Relaxed structures: Pmmn RuB2(100) on Fm-3m ZrO2(111)

4 cells of RuB2(100) on 7 of ZrO2(111), with [012] along [2-31]; the film is strained by +2.3% and +1.9% in the plane and −1.0% along its normal. The learned potential PET-MAD placed the film on the substrate, for up to three pairs of terminations. DFT then relaxed up to 6 Å on each side of the interface, with the rest of the substrate held and the rest of the film rigid, and the same atoms of each slab alone.

The interface (64 B, 98 O, 32 Ru and 49 Zr atoms), relaxed in r2SCAN+rVV10:
243
Lattice="-1.7963 9.3339 0 -7.1852 -6.2226 0 0 0 44.8" pbc="T T F"
O -7.182 -4.148 7.066
O -5.386 -1.037 7.066
O -1.793 -1.037 7.066
O -7.182 2.074 7.066
O -3.59 2.074 7.066
O -5.386 5.186 7.066
O -1.793 5.186 7.066
Zr -5.391 -3.12 7.861
Zr -7.187 -0.008 7.861
Zr -3.594 -0.008 7.861
Zr -5.391 3.103 7.861
Zr -1.798 3.103 7.861
Zr -3.594 6.214 7.861
Zr -1.798 9.326 7.861
O -7.183 -2.076 8.601
O -3.591 -2.076 8.601
O -5.387 1.035 8.601
O -1.794 1.035 8.601
O -7.183 4.146 8.601
O -3.591 4.146 8.601
O -1.794 7.258 8.601
O -5.388 -3.113 10.008
O -7.184 -0.002 10.008
O -3.592 -0.002 10.008
O -5.388 3.109 10.008
O -1.796 3.109 10.008
O -3.592 6.221 10.008
O -1.796 9.332 10.008
Zr -7.19 -2.076 10.754
Zr -3.597 -2.076 10.754
Zr -5.393 1.035 10.754
Zr -1.801 1.035 10.754
Zr -7.19 4.146 10.754
Zr -3.597 4.146 10.754
Zr -1.801 7.257 10.754
O -7.184 -4.15 11.483
O -5.388 -1.039 11.483
O -1.796 -1.039 11.483
O -7.184 2.073 11.483
O -3.592 2.072 11.483
O -5.388 5.184 11.483
O -1.796 5.184 11.483
O -7.185 -2.074 12.953
O -3.593 -2.074 12.953
O -5.389 1.037 12.953
O -1.796 1.037 12.953
O -7.185 4.148 12.953
O -3.593 4.148 12.953
O -1.796 7.26 12.953
Zr -7.185 -4.148 13.686
Zr -5.389 -1.037 13.686
Zr -1.796 -1.037 13.686
Zr -7.185 2.074 13.686
Zr -3.593 2.074 13.686
Zr -5.389 5.186 13.686
Zr -1.796 5.186 13.686
O -5.389 -3.111 14.419
O -7.185 0 14.419
O -3.593 0 14.419
O 0 0 14.419
O -5.389 3.111 14.419
O -1.796 3.111 14.419
O -3.593 6.223 14.419
O -7.185 -4.148 15.886
O -5.389 -1.037 15.886
O -1.796 -1.037 15.886
O -7.185 2.074 15.886
O -3.593 2.074 15.886
O -5.389 5.186 15.886
O -1.796 5.186 15.886
Zr -5.389 -3.111 16.619
Zr -7.185 0 16.619
Zr -3.593 0 16.619
Zr 0 0 16.619
Zr -5.389 3.111 16.619
Zr -1.796 3.111 16.619
Zr -3.593 6.223 16.619
O -7.185 -2.074 17.353
O -3.593 -2.074 17.353
O -5.389 1.037 17.353
O -1.796 1.037 17.353
O -7.185 4.148 17.353
O -3.593 4.148 17.353
O -1.796 7.26 17.353
O -5.389 -3.111 18.819
O -7.185 0 18.819
O -3.593 0 18.819
O 0 0 18.819
O -5.389 3.111 18.819
O -1.796 3.111 18.819
O -3.593 6.223 18.819
Zr -7.185 -2.074 19.553
Zr -3.593 -2.074 19.553
Zr -5.389 1.037 19.553
Zr -1.796 1.037 19.553
Zr -7.185 4.148 19.553
Zr -3.593 4.148 19.553
Zr -1.796 7.26 19.553
O -7.185 -4.148 20.286
O -5.389 -1.037 20.286
O -1.796 -1.037 20.286
O -7.185 2.074 20.286
O -3.593 2.074 20.286
O -5.389 5.186 20.286
O -1.796 5.186 20.286
O -7.159 -2.098 21.693
O -7.135 4.129 21.74
O -3.555 -2.101 21.789
O -1.834 1.041 21.799
O -5.372 1.091 21.754
O -3.666 4.092 21.758
O -1.82 7.327 21.768
Zr -7.18 -4.104 22.499
Zr -5.424 -1.044 22.49
Zr -1.794 -1.026 22.456
Zr -7.21 2.055 22.516
Zr -3.603 2.085 22.495
Zr -5.403 5.17 22.48
Zr -1.742 5.188 22.489
O -7.178 -0.042 23.091
O -7.139 -6.097 23.244
O -5.418 -3.141 23.211
O -3.68 -0.018 23.249
O -1.745 3.23 23.214
O -3.502 6.123 23.218
O -5.46 3.061 23.391
O -1.79 -1.09 24.508
O -3.383 2.079 24.619
O -5.369 5.304 24.641
O -5.489 -1.118 24.693
O -7.46 1.84 24.729
O -7.251 -4.004 24.78
O -1.687 5.25 24.892
Zr -3.567 -0.028 25.342
Zr -3.61 6.228 25.317
Zr -7.193 -6.17 25.394
Zr -5.331 -3.167 25.449
Zr -5.401 3.086 25.475
Zr -1.833 3.109 25.482
Zr -7.05 -0.017 25.568
O -5.232 1.095 25.923
O -7.159 4.091 25.886
O -3.67 4.141 26.052
O -3.579 -2.004 26.17
O -1.819 0.853 26.167
O -7.034 -2.03 26.518
O -2.411 7.523 26.498
B -6.625 -1.574 27.824
B -2.047 7.773 27.836
Ru -4.352 -2.515 28.204
Ru -0.918 0.689 28.215
B -7.918 2.694 28.186
B -1.571 2.761 28.246
Ru -3.497 3.681 28.189
B -5.609 4.736 28.177
B -5.274 -0.458 28.27
Ru -7.163 0.631 28.276
B -2.915 1.634 28.277
B -4.247 5.796 28.366
Ru -6.176 3.088 29.347
B -6.379 -5.334 29.419
B -4.999 -4.128 29.445
Ru -7.041 -3.142 29.429
B -7.641 -1.038 29.402
B -1.34 -1.016 29.385
Ru -3.482 -0.024 29.366
Ru -2.538 6.201 29.383
B -2.729 -2.165 29.498
B -5.478 0.881 29.462
B -4.144 2.101 29.481
B -1.847 4.031 29.495
Ru -4.41 -2.551 30.938
B -6.511 -1.537 30.872
B -5.123 -0.348 30.888
Ru -0.797 0.55 30.931
B -2.9 1.571 30.88
B -7.802 2.752 30.857
B -1.517 2.76 30.881
Ru -3.506 3.666 30.932
B -5.605 4.692 30.877
B -4.219 5.882 30.887
B -1.997 7.795 30.854
Ru -7.097 0.546 31.008
Ru -6.133 3.068 32.243
B -6.334 -5.372 32.299
B -4.946 -4.166 32.306
Ru -7.033 -3.159 32.277
B -2.742 -2.251 32.31
B -7.642 -1.059 32.312
B -1.342 -1.053 32.297
Ru -3.44 -0.052 32.262
B -5.435 0.858 32.312
B -4.04 2.056 32.305
B -1.846 3.962 32.31
Ru -2.544 6.174 32.259
Ru -4.389 -2.578 33.743
B -6.475 -1.579 33.723
B -5.081 -0.369 33.723
Ru -7.083 0.533 33.743
Ru -0.796 0.533 33.743
B -2.882 1.532 33.723
B -7.775 2.742 33.723
B -1.488 2.742 33.723
Ru -3.49 3.644 33.743
B -5.577 4.643 33.723
B -4.183 5.853 33.723
B -1.984 7.754 33.723
B -6.299 -5.395 35.144
B -4.919 -4.202 35.144
Ru -7.009 -3.183 35.068
B -2.706 -2.283 35.144
B -7.613 -1.091 35.144
B -1.326 -1.091 35.144
Ru -3.416 -0.072 35.068
B -5.401 0.828 35.144
B -4.021 2.021 35.144
Ru -6.111 3.039 35.068
B -1.808 3.939 35.144
Ru -2.518 6.151 35.068
Ru -4.356 -2.618 36.626
B -6.426 -1.609 36.587
B -5.06 -0.424 36.588
Ru -7.051 0.493 36.626
Ru -0.764 0.493 36.626
B -2.833 1.502 36.587
B -7.755 2.687 36.588
B -1.467 2.687 36.588
Ru -3.458 3.605 36.626
B -5.528 4.614 36.587
B -4.162 5.799 36.588
B -1.935 7.725 36.587
B -6.25 -5.352 37.822
B -4.971 -4.25 37.823
Ru -6.995 -3.202 37.779
B -2.657 -2.24 37.822
B -7.665 -1.139 37.823
B -1.378 -1.139 37.823
Ru -3.403 -0.091 37.779
B -5.351 0.871 37.822
B -4.072 1.972 37.823
Ru -6.097 3.02 37.779
B -1.759 3.982 37.822
Ru -2.505 6.131 37.779

The strained slab of Pmmn RuB2(100) alone (64 B and 32 Ru atoms), relaxed in r2SCAN+rVV10:
96
Lattice="-1.7963 9.3339 0 -7.1852 -6.2226 0 0 0 23.04" pbc="T T F"
B -6.195 -1.295 6.667
B -4.904 -0.177 6.675
B -2.603 1.816 6.667
B -7.598 2.934 6.675
B -1.311 2.934 6.675
B -5.297 4.928 6.667
B -4.006 6.046 6.675
B -1.705 8.039 6.667
Ru -4.16 -2.342 6.789
Ru -6.854 0.77 6.789
Ru -0.567 0.77 6.789
Ru -3.262 3.881 6.789
B -6.078 -5.135 7.949
B -4.714 -3.955 7.949
Ru -6.769 -2.957 7.853
B -2.486 -2.023 7.949
B -7.408 -0.844 7.949
B -1.121 -0.844 7.949
Ru -3.177 0.155 7.853
B -5.18 1.088 7.949
B -3.816 2.268 7.949
Ru -5.871 3.266 7.853
B -1.587 4.199 7.949
Ru -2.279 6.377 7.853
B -6.221 -1.37 9.377
B -4.83 -0.167 9.376
B -2.628 1.741 9.377
B -7.525 2.944 9.376
B -1.238 2.944 9.376
B -5.323 4.852 9.377
B -3.932 6.055 9.376
B -1.73 7.963 9.377
Ru -4.124 -2.386 9.477
Ru -6.818 0.725 9.477
Ru -0.531 0.725 9.477
Ru -3.226 3.836 9.477
B -6.051 -5.205 10.812
B -4.657 -4.001 10.812
Ru -6.748 -2.994 10.753
B -2.458 -2.094 10.812
B -7.352 -0.889 10.812
B -1.065 -0.889 10.812
Ru -3.155 0.117 10.753
B -5.152 1.017 10.812
B -3.759 2.222 10.812
Ru -5.85 3.229 10.753
B -1.56 4.129 10.812
Ru -2.257 6.34 10.753
Ru -4.103 -2.419 12.249
B -6.189 -1.42 12.229
B -4.795 -0.21 12.228
Ru -6.797 0.693 12.249
Ru -0.51 0.693 12.249
B -2.596 1.691 12.229
B -7.489 2.901 12.228
B -1.202 2.901 12.228
Ru -3.205 3.804 12.249
B -5.291 4.803 12.229
B -3.897 6.013 12.228
B -1.698 7.914 12.229
Ru -6.723 -3.024 13.573
B -7.327 -0.931 13.65
Ru -3.13 0.087 13.573
B -5.115 0.987 13.65
B -3.735 2.18 13.65
Ru -5.825 3.199 13.573
B -7.809 4.099 13.65
B -1.522 4.099 13.65
B -6.429 5.291 13.65
Ru -2.232 6.31 13.573
B -4.216 7.21 13.65
B -2.837 8.403 13.65
Ru -4.071 -2.459 15.132
B -6.14 -1.449 15.093
B -4.774 -0.264 15.093
Ru -6.765 0.653 15.132
Ru -0.478 0.653 15.132
B -2.547 1.662 15.093
B -7.469 2.847 15.093
B -1.181 2.847 15.093
Ru -3.172 3.764 15.132
B -5.242 4.773 15.093
B -3.876 5.958 15.093
B -1.649 7.884 15.093
Ru -6.71 -3.043 16.285
B -7.379 -0.98 16.328
Ru -3.117 0.068 16.285
B -5.066 1.03 16.328
B -3.786 2.132 16.328
Ru -5.811 3.18 16.285
B -7.76 4.141 16.328
B -1.473 4.141 16.328
B -6.481 5.243 16.328
Ru -2.219 6.291 16.285
B -4.168 7.253 16.328
B -2.888 8.354 16.328
